Relaxed surfaces of InBi (Fm-3m)

Miller indices refer to the conventional cell with roughly a = 6.3 Å. A slab's termination, or an adsorbate's site, needn't be the most stable one. Unless it was free, the lattice is the bulk crystal's, which may come from another functional.

A (100) slab (5 Bi and 5 In atoms), relaxed in r2SCAN+rVV10 with the first 2 atoms held:
10
Lattice="4.3977 0 0 0 4.3977 0 0 0 26.8985" pbc="T T F"
In 0 0 13.449
Bi 2.199 2.199 13.449
Bi 2.199 2.199 7.141
In 0 0 7.373
In 2.199 2.199 10.196
Bi 0 0 10.483
Bi 0 0 16.416
In 2.199 2.199 16.703
In 0 0 19.526
Bi 2.199 2.199 19.758

A (210) slab (11 Bi and 11 In atoms), relaxed in r2SCAN+rVV10 with the first 6 atoms held:
22
Lattice="6.2192 0 0 -3.1096 6.9533 0 0 0 28.3666" pbc="T T F"
Bi 0 4.172 12.793
In 3.11 4.172 12.793
Bi 0 0 14.183
In 3.11 0 14.183
In 0 2.781 15.574
Bi 3.11 2.781 15.574
Bi 3.11 1.947 6.562
In 0 1.929 7.276
In 0 6.88 8.702
In 3.11 3.434 9.116
Bi 3.11 6.421 9.083
Bi 0 3.985 9.622
Bi 3.11 1.415 11.373
In 0 1.262 11.46
In 3.11 5.691 16.907
Bi 0 5.538 16.994
Bi 3.11 2.968 18.745
Bi 0 0.532 19.283
In 0 3.519 19.25
In 3.11 0.073 19.664
In 3.11 5.024 21.091
Bi 0 5.006 21.804

A (111) slab (8 Bi and 8 In atoms), relaxed in r2SCAN+rVV10 with the first 6 atoms held:
16
Lattice="4.3977 0 0 0 7.617 0 0 0 28.8227" pbc="T T F"
Bi 0 0 12.616
Bi 2.199 3.808 12.616
In 2.199 1.269 14.411
In 0 5.078 14.411
Bi 0 2.539 16.207
Bi 2.199 6.347 16.207
Bi 2.199 2.276 8.391
Bi 0 4.579 8.586
In 0 0.056 9.154
In 2.199 6.151 10.762
In 0 2.635 10.895
In 2.199 3.712 17.928
In 0 0.197 18.06
In 2.199 6.291 19.669
Bi 2.199 1.769 20.237
Bi 0 4.072 20.431

A (311) slab (16 Bi and 16 In atoms), relaxed in r2SCAN+rVV10 with the first 14 atoms held:
32
Lattice="7.617 0 0 2.539 8.4209 0 0 0 29.4613" pbc="T T F"
In 2.539 3.828 11.918
In 3.808 8.038 11.918
Bi 3.808 1.148 12.856
Bi 5.078 5.359 12.856
In 6.347 2.679 13.793
In 7.617 6.89 13.793
Bi 0 0 14.731
Bi 1.269 4.21 14.731
In 2.539 1.531 15.668
In 3.808 5.742 15.668
Bi 5.078 3.062 16.606
Bi 6.347 7.273 16.606
In 6.347 0.383 17.543
In 7.617 4.593 17.543
Bi 1.519 4.697 6.501
In 1.793 2.388 8.226
In 7.226 5.79 8.45
In 3.151 5.819 8.667
Bi 5.217 8.046 8.807
Bi 5.256 4.086 9.981
In 5.094 0.847 10.169
Bi 7.866 2.207 10.743
Bi 8.904 6.523 10.92
Bi 2.522 6.108 18.541
Bi 1.021 2.004 18.719
In 3.792 3.363 19.293
Bi 3.631 0.125 19.481
Bi 6.208 4.586 20.654
In 8.275 6.813 20.794
In 4.2 6.841 21.011
In 7.094 1.822 21.235
Bi 9.907 7.935 22.961

A (221) slab (15 Bi and 15 In atoms), relaxed in r2SCAN+rVV10 with the first 12 atoms held:
30
Lattice="4.3977 0 0 0 13.193 0 0 0 30.0081" pbc="T T F"
In 0 1.466 12.413
Bi 2.199 8.062 12.413
In 2.199 5.131 13.449
Bi 0 11.727 13.449
Bi 2.199 2.199 14.486
In 0 8.795 14.486
Bi 0 5.864 15.522
In 2.199 12.46 15.522
In 0 2.932 16.559
Bi 2.199 9.528 16.559
Bi 0 0 17.595
In 2.199 6.596 17.595
Bi 0 1.432 6.073
In 2.199 2.344 7.771
In 0 12.93 8.387
Bi 2.199 4.989 9.056
Bi 0 10.088 9.224
Bi 2.199 0.625 10.36
In 0 7.326 10.438
Bi 0 4.278 11.095
In 2.199 10.856 11.141
In 0 10.136 18.502
Bi 2.199 3.646 18.654
Bi 2.199 12.296 19.832
Bi 0 7.389 19.871
In 0 4.481 20.626
In 2.199 1.862 21.064
In 2.199 9.272 21.114
In 0 12.648 22.169
Bi 0 2.545 22.914
